Relaxed structures from a DFT study of EtSH adsorbed on bare Ni(111)

They can include metastable forms and reference structures, such as a clean host or a free molecule. Learned potentials proposed many of the starting structures, and made any amorphous part.

A slab (C2H6Ni64S, net moment 49.5 μB), relaxed in r2SCAN+rVV10 with the first 32 atoms held:
73
Lattice="9.8011 0 0 -4.9006 8.488 0 0 0 27" pbc="T T F"
Ni 0 1.415 5
Ni 2.45 1.415 5
Ni 4.901 1.415 5
Ni 7.351 1.415 5
Ni -1.225 3.537 5
Ni 1.225 3.537 5
Ni 3.675 3.537 5
Ni 6.126 3.537 5
Ni -2.45 5.659 5
Ni 0 5.659 5
Ni 2.45 5.659 5
Ni 4.901 5.659 5
Ni -3.675 7.781 5
Ni -1.225 7.781 5
Ni 1.225 7.781 5
Ni 3.675 7.781 5
Ni 1.225 0.707 7.001
Ni 3.675 0.707 7.001
Ni 6.126 0.707 7.001
Ni 8.576 0.707 7.001
Ni 0 2.829 7.001
Ni 2.45 2.829 7.001
Ni 4.901 2.829 7.001
Ni 7.351 2.829 7.001
Ni -1.225 4.951 7.001
Ni 1.225 4.951 7.001
Ni 3.675 4.951 7.001
Ni 6.126 4.951 7.001
Ni -2.45 7.073 7.001
Ni 0 7.073 7.001
Ni 2.45 7.073 7.001
Ni 4.901 7.073 7.001
Ni -1.209 2.117 8.983
Ni 1.239 2.131 9.021
Ni 3.684 2.117 8.993
Ni 6.136 2.115 8.99
Ni -2.435 4.238 8.984
Ni 0.013 4.238 8.998
Ni 2.453 4.232 9
Ni 4.91 4.237 8.987
Ni -3.659 6.359 8.986
Ni -1.2 6.352 9.016
Ni 1.231 6.352 8.998
Ni 3.682 6.355 8.983
Ni -4.886 8.483 8.986
Ni -2.438 8.481 8.987
Ni 0.013 8.478 8.992
Ni 2.461 8.478 8.986
Ni -1.251 3.498 10.942
Ni 2.51 5.669 10.943
Ni 0.013 1.38 10.969
Ni 2.479 1.387 10.981
Ni 4.921 1.403 10.98
Ni 7.366 1.398 10.974
Ni 3.718 3.518 10.973
Ni 6.139 3.523 10.975
Ni 4.923 5.647 10.974
Ni -2.455 5.652 10.968
Ni -3.659 7.767 10.975
Ni -1.215 7.785 10.978
Ni 1.249 7.79 10.969
Ni 3.696 7.771 10.973
Ni 1.26 3.487 11.068
Ni -0.007 5.678 11.055
S 0.636 4.616 12.801
H -1.2 3.359 13.556
H 1.513 5.215 13.65
H -1.913 5.741 13.841
C -0.567 4.078 14.087
C -1.359 5.241 14.64
H 0.014 3.544 14.842
H -0.711 5.977 15.12
H -2.075 4.879 15.381

A slab (C2H6Ni64S, net moment 49.5 μB), relaxed in r2SCAN+rVV10 with the first 32 atoms held:
73
Lattice="9.8011 0 0 -4.9006 8.488 0 0 0 27" pbc="T T F"
Ni 0 1.415 5
Ni 2.45 1.415 5
Ni 4.901 1.415 5
Ni 7.351 1.415 5
Ni -1.225 3.537 5
Ni 1.225 3.537 5
Ni 3.675 3.537 5
Ni 6.126 3.537 5
Ni -2.45 5.659 5
Ni 0 5.659 5
Ni 2.45 5.659 5
Ni 4.901 5.659 5
Ni -3.675 7.781 5
Ni -1.225 7.781 5
Ni 1.225 7.781 5
Ni 3.675 7.781 5
Ni 1.225 0.707 7.001
Ni 3.675 0.707 7.001
Ni 6.126 0.707 7.001
Ni 8.576 0.707 7.001
Ni 0 2.829 7.001
Ni 2.45 2.829 7.001
Ni 4.901 2.829 7.001
Ni 7.351 2.829 7.001
Ni -1.225 4.951 7.001
Ni 1.225 4.951 7.001
Ni 3.675 4.951 7.001
Ni 6.126 4.951 7.001
Ni -2.45 7.073 7.001
Ni 0 7.073 7.001
Ni 2.45 7.073 7.001
Ni 4.901 7.073 7.001
Ni -1.214 2.11 8.986
Ni 1.239 2.11 8.987
Ni 3.688 2.11 8.987
Ni 6.137 2.109 8.986
Ni -2.435 4.24 8.983
Ni 0.012 4.242 8.98
Ni 2.459 4.239 8.984
Ni 4.912 4.238 8.988
Ni -3.66 6.36 8.991
Ni -1.209 6.369 8.999
Ni 1.236 6.369 8.996
Ni 3.684 6.361 8.991
Ni -4.888 8.48 8.987
Ni -2.423 8.472 9.021
Ni 0.012 8.477 9.003
Ni 2.447 8.47 9.021
Ni 0.021 5.596 10.935
Ni 0.019 1.407 10.976
Ni 2.453 1.421 10.971
Ni 7.387 1.419 10.967
Ni 4.919 1.453 10.953
Ni -1.207 3.522 10.971
Ni 1.247 3.521 10.971
Ni 3.692 3.535 10.968
Ni 6.149 3.535 10.967
Ni -2.449 5.633 10.968
Ni 2.49 5.631 10.969
Ni 4.921 5.647 10.979
Ni -3.673 7.77 10.981
Ni 3.715 7.77 10.981
Ni -1.246 7.781 11.074
Ni 1.287 7.775 11.072
S 0.022 7.562 12.803
H 0.003 6.36 13.439
H 4.27 1.923 13.497
H 6.031 1.77 13.613
C 5.088 1.542 14.118
C 4.941 0.067 14.379
H -0.899 8.31 14.876
H 0.876 8.149 14.951
H 5.07 2.086 15.065

A slab (C2H6Ni64S, net moment 49.2 μB), relaxed in r2SCAN+rVV10 with the first 32 atoms held:
73
Lattice="9.8011 0 0 -4.9006 8.488 0 0 0 27" pbc="T T F"
Ni 0 1.415 5
Ni 2.45 1.415 5
Ni 4.901 1.415 5
Ni 7.351 1.415 5
Ni -1.225 3.537 5
Ni 1.225 3.537 5
Ni 3.675 3.537 5
Ni 6.126 3.537 5
Ni -2.45 5.659 5
Ni 0 5.659 5
Ni 2.45 5.659 5
Ni 4.901 5.659 5
Ni -3.675 7.781 5
Ni -1.225 7.781 5
Ni 1.225 7.781 5
Ni 3.675 7.781 5
Ni 1.225 0.707 7.001
Ni 3.675 0.707 7.001
Ni 6.126 0.707 7.001
Ni 8.576 0.707 7.001
Ni 0 2.829 7.001
Ni 2.45 2.829 7.001
Ni 4.901 2.829 7.001
Ni 7.351 2.829 7.001
Ni -1.225 4.951 7.001
Ni 1.225 4.951 7.001
Ni 3.675 4.951 7.001
Ni 6.126 4.951 7.001
Ni -2.45 7.073 7.001
Ni 0 7.073 7.001
Ni 2.45 7.073 7.001
Ni 4.901 7.073 7.001
Ni -1.212 2.124 8.991
Ni 1.238 2.126 9.001
Ni 3.681 2.122 8.989
Ni 6.134 2.117 8.993
Ni -2.434 4.245 8.991
Ni 0.019 4.247 9.002
Ni 2.452 4.243 8.996
Ni 4.903 4.239 8.99
Ni 1.231 6.347 9.006
Ni -3.66 6.356 8.979
Ni -1.202 6.353 9.007
Ni 3.673 6.35 9.01
Ni -4.886 8.479 8.982
Ni -2.434 8.479 8.979
Ni 0.006 8.474 8.99
Ni 2.454 8.475 8.991
Ni 0.008 1.38 10.969
Ni 2.474 1.387 10.963
Ni 4.916 1.407 10.974
Ni 7.364 1.408 10.977
Ni 1.233 3.44 11.014
Ni -1.242 3.492 10.971
Ni 3.724 3.51 10.974
Ni 6.141 3.527 10.974
Ni -2.459 5.654 10.992
Ni 2.539 5.704 11.034
Ni 4.937 5.652 10.966
Ni -3.672 7.779 10.963
Ni -1.223 7.79 10.991
Ni 1.254 7.82 10.968
Ni 3.708 7.793 10.973
Ni -0.033 5.676 11.092
H -1.274 6.394 11.956
S 1.285 4.866 12.577
H -1.37 4.314 13.812
H -0.344 2.898 14.086
C 0.675 4.788 14.317
C -0.555 3.915 14.422
H 0.485 5.824 14.6
H 1.515 4.402 14.898
H -0.892 3.875 15.461

A slab (C2H6Ni64S, net moment 39.2 μB), relaxed in rev-vdW-DF2 with the first 32 atoms held:
73
Lattice="9.8913 0 0 -4.9457 8.5661 0 0 0 27.2484" pbc="T T F"
Ni 0 1.428 5.046
Ni 2.472 1.428 5.046
Ni 4.946 1.428 5.046
Ni 7.419 1.428 5.046
Ni -1.236 3.57 5.046
Ni 1.236 3.57 5.046
Ni 3.709 3.57 5.046
Ni 6.182 3.57 5.046
Ni -2.473 5.711 5.046
Ni 0 5.711 5.046
Ni 2.473 5.711 5.046
Ni 4.946 5.711 5.046
Ni -3.709 7.853 5.046
Ni -1.236 7.853 5.046
Ni 1.236 7.853 5.046
Ni 3.709 7.853 5.046
Ni 1.236 0.714 7.065
Ni 3.709 0.714 7.065
Ni 6.182 0.714 7.065
Ni 8.655 0.714 7.065
Ni 0 2.855 7.065
Ni 2.472 2.855 7.065
Ni 4.946 2.855 7.065
Ni 7.419 2.855 7.065
Ni -1.236 4.997 7.065
Ni 1.236 4.997 7.065
Ni 3.709 4.997 7.065
Ni 6.182 4.997 7.065
Ni -2.473 7.138 7.065
Ni 0 7.138 7.065
Ni 2.473 7.138 7.065
Ni 4.946 7.138 7.065
Ni 0.007 -0.001 9.073
Ni -1.229 2.136 9.068
Ni 3.712 2.138 9.078
Ni 6.187 2.138 9.078
Ni 1.241 2.156 9.107
Ni -2.469 4.283 9.067
Ni 0.01 4.282 9.089
Ni 2.469 4.274 9.087
Ni 4.947 4.281 9.075
Ni -3.701 6.424 9.072
Ni -1.218 6.413 9.103
Ni 1.232 6.417 9.084
Ni 3.712 6.421 9.066
Ni -2.469 8.563 9.076
Ni 0.003 8.562 9.077
Ni 2.477 8.559 9.075
Ni -1.274 3.542 11.039
Ni 2.516 5.727 11.043
Ni -0.006 1.401 11.07
Ni 2.487 1.408 11.079
Ni 4.953 1.424 11.08
Ni 7.421 1.419 11.075
Ni 3.736 3.558 11.071
Ni 6.182 3.564 11.075
Ni -2.496 5.711 11.067
Ni 4.951 5.708 11.073
Ni -3.709 7.847 11.077
Ni 3.715 7.849 11.074
Ni -1.243 7.863 11.077
Ni 1.244 7.869 11.068
Ni 1.261 3.522 11.179
Ni -0.025 5.742 11.165
S 0.635 4.667 12.905
H -1.219 3.426 13.687
H 1.522 5.29 13.747
H -1.906 5.828 13.973
C -0.57 4.144 14.214
C -1.342 5.322 14.772
H 0.021 3.604 14.969
H -0.676 6.059 15.245
H -2.058 4.97 15.53

A slab (C2H6Ni64S, net moment 39.4 μB), relaxed in vdW-DF2 with the first 32 atoms held:
73
Lattice="10.2343 0 0 -5.1172 8.8632 0 0 0 28.1934" pbc="T T F"
Ni 0 1.478 5.221
Ni 2.558 1.478 5.221
Ni 5.118 1.478 5.221
Ni 7.676 1.478 5.221
Ni -1.279 3.693 5.221
Ni 1.279 3.693 5.221
Ni 3.837 3.693 5.221
Ni 6.397 3.693 5.221
Ni -2.558 5.909 5.221
Ni 0 5.909 5.221
Ni 2.558 5.909 5.221
Ni 5.118 5.909 5.221
Ni -3.837 8.125 5.221
Ni -1.279 8.125 5.221
Ni 1.279 8.125 5.221
Ni 3.837 8.125 5.221
Ni 1.279 0.738 7.31
Ni 3.837 0.738 7.31
Ni 6.397 0.738 7.31
Ni 8.955 0.738 7.31
Ni 0 2.954 7.31
Ni 2.558 2.954 7.31
Ni 5.118 2.954 7.31
Ni 7.676 2.954 7.31
Ni -1.279 5.17 7.31
Ni 1.279 5.17 7.31
Ni 3.837 5.17 7.31
Ni 6.397 5.17 7.31
Ni -2.558 7.386 7.31
Ni 0 7.386 7.31
Ni 2.558 7.386 7.31
Ni 5.118 7.386 7.31
Ni 0 0 9.388
Ni -1.276 2.218 9.386
Ni 1.276 2.218 9.387
Ni 3.837 2.215 9.391
Ni 6.397 2.214 9.39
Ni -2.557 4.432 9.383
Ni 2.556 4.433 9.386
Ni 5.116 4.432 9.389
Ni 0 4.452 9.427
Ni -3.833 6.649 9.385
Ni -1.261 6.638 9.425
Ni 1.262 6.638 9.424
Ni 3.834 6.649 9.385
Ni -2.557 8.859 9.387
Ni 0 8.861 9.384
Ni 2.558 8.86 9.386
Ni -1.295 3.675 11.441
Ni 1.29 3.671 11.443
Ni -2.585 5.909 11.438
Ni 2.583 5.909 11.442
Ni -1.292 8.148 11.444
Ni 1.286 8.151 11.44
Ni -0.004 1.476 11.46
Ni 2.555 1.478 11.461
Ni 5.114 1.484 11.46
Ni 7.674 1.479 11.461
Ni 3.84 3.691 11.459
Ni 6.389 3.69 11.456
Ni 5.114 5.91 11.455
Ni -3.844 8.13 11.456
Ni 3.838 8.129 11.458
Ni -0.011 5.913 11.68
H -2.804 5.905 14.021
S 0.3 5.903 13.968
H -0.017 7.158 14.374
H -1.132 4.053 14.472
C -1.044 5.025 14.959
C -2.381 5.762 15.019
H -2.276 6.742 15.491
H 7.139 5.175 15.603
H -0.615 4.883 15.952

A slab (C2H6Ni64S, net moment 39 μB), relaxed in rev-vdW-DF2 with the first 32 atoms held:
73
Lattice="9.8913 0 0 -4.9457 8.5661 0 0 0 27.2484" pbc="T T F"
Ni 0 1.428 5.046
Ni 2.472 1.428 5.046
Ni 4.946 1.428 5.046
Ni 7.419 1.428 5.046
Ni -1.236 3.57 5.046
Ni 1.236 3.57 5.046
Ni 3.709 3.57 5.046
Ni 6.182 3.57 5.046
Ni -2.473 5.711 5.046
Ni 0 5.711 5.046
Ni 2.473 5.711 5.046
Ni 4.946 5.711 5.046
Ni -3.709 7.853 5.046
Ni -1.236 7.853 5.046
Ni 1.236 7.853 5.046
Ni 3.709 7.853 5.046
Ni 1.236 0.714 7.065
Ni 3.709 0.714 7.065
Ni 6.182 0.714 7.065
Ni 8.655 0.714 7.065
Ni 0 2.855 7.065
Ni 2.472 2.855 7.065
Ni 4.946 2.855 7.065
Ni 7.419 2.855 7.065
Ni -1.236 4.997 7.065
Ni 1.236 4.997 7.065
Ni 3.709 4.997 7.065
Ni 6.182 4.997 7.065
Ni -2.473 7.138 7.065
Ni 0 7.138 7.065
Ni 2.473 7.138 7.065
Ni 4.946 7.138 7.065
Ni -1.229 2.142 9.073
Ni 1.241 2.147 9.084
Ni 3.711 2.141 9.075
Ni 6.187 2.139 9.076
Ni -2.466 4.286 9.078
Ni 0.01 4.286 9.091
Ni 2.472 4.285 9.086
Ni 4.947 4.282 9.076
Ni -3.701 6.421 9.069
Ni -1.218 6.414 9.092
Ni 1.239 6.414 9.095
Ni 3.704 6.416 9.091
Ni -4.939 8.562 9.068
Ni -2.466 8.561 9.07
Ni 0.001 8.558 9.078
Ni 2.476 8.56 9.074
Ni -0.006 1.4 11.069
Ni 2.487 1.402 11.064
Ni 4.952 1.426 11.072
Ni 7.421 1.428 11.076
Ni -1.265 3.535 11.065
Ni 1.234 3.467 11.12
Ni 3.747 3.548 11.072
Ni 6.188 3.564 11.072
Ni -2.495 5.709 11.098
Ni 4.977 5.71 11.066
Ni 2.562 5.766 11.138
Ni -3.717 7.857 11.066
Ni -1.245 7.872 11.098
Ni 1.253 7.897 11.065
Ni 3.731 7.873 11.071
Ni -0.043 5.734 11.195
H -1.307 6.464 12.049
S 1.309 4.923 12.646
H -1.269 4.492 14.11
H -0.292 3.013 14.287
C 0.844 4.856 14.442
C -0.42 4.045 14.647
H 0.736 5.907 14.743
H 1.72 4.42 14.944
H -0.666 4.011 15.72

A slab (C2H6Ni64S, net moment 39.4 μB), relaxed in vdW-DF2 with the first 32 atoms held:
73
Lattice="10.2343 0 0 -5.1172 8.8632 0 0 0 28.1934" pbc="T T F"
Ni 0 1.478 5.221
Ni 2.558 1.478 5.221
Ni 5.118 1.478 5.221
Ni 7.676 1.478 5.221
Ni -1.279 3.693 5.221
Ni 1.279 3.693 5.221
Ni 3.837 3.693 5.221
Ni 6.397 3.693 5.221
Ni -2.558 5.909 5.221
Ni 0 5.909 5.221
Ni 2.558 5.909 5.221
Ni 5.118 5.909 5.221
Ni -3.837 8.125 5.221
Ni -1.279 8.125 5.221
Ni 1.279 8.125 5.221
Ni 3.837 8.125 5.221
Ni 1.279 0.738 7.31
Ni 3.837 0.738 7.31
Ni 6.397 0.738 7.31
Ni 8.955 0.738 7.31
Ni 0 2.954 7.31
Ni 2.558 2.954 7.31
Ni 5.118 2.954 7.31
Ni 7.676 2.954 7.31
Ni -1.279 5.17 7.31
Ni 1.279 5.17 7.31
Ni 3.837 5.17 7.31
Ni 6.397 5.17 7.31
Ni -2.558 7.386 7.31
Ni 0 7.386 7.31
Ni 2.558 7.386 7.31
Ni 5.118 7.386 7.31
Ni -1.274 2.219 9.381
Ni 1.282 2.23 9.409
Ni 3.836 2.216 9.384
Ni 6.398 2.214 9.388
Ni -2.554 4.44 9.389
Ni 0.012 4.439 9.413
Ni 2.551 4.436 9.406
Ni 5.115 4.433 9.384
Ni -3.83 6.644 9.38
Ni -1.259 6.636 9.414
Ni 1.278 6.633 9.417
Ni 3.824 6.637 9.414
Ni -5.113 8.861 9.376
Ni -2.552 8.859 9.381
Ni -0.004 8.854 9.39
Ni 2.559 8.856 9.383
Ni 2.573 1.45 11.445
Ni -1.325 3.65 11.434
Ni 3.885 3.666 11.441
Ni 5.151 5.909 11.447
Ni -3.857 8.136 11.443
Ni 1.294 8.186 11.437
Ni -0.014 1.447 11.451
Ni 5.119 1.477 11.453
Ni 7.673 1.48 11.458
Ni 1.27 3.566 11.532
Ni 6.398 3.691 11.453
Ni -2.592 5.91 11.49
Ni 2.67 5.983 11.542
Ni -1.296 8.151 11.491
Ni 3.858 8.154 11.453
Ni -0.069 5.946 11.614
H -1.381 6.703 12.428
S 1.352 5.101 13.09
H -1.197 4.714 14.718
H -0.235 3.236 14.883
C 0.938 5.067 14.944
C -0.335 4.27 15.22
H 0.851 6.116 15.225
H 1.819 4.631 15.415
H -0.53 4.263 16.297
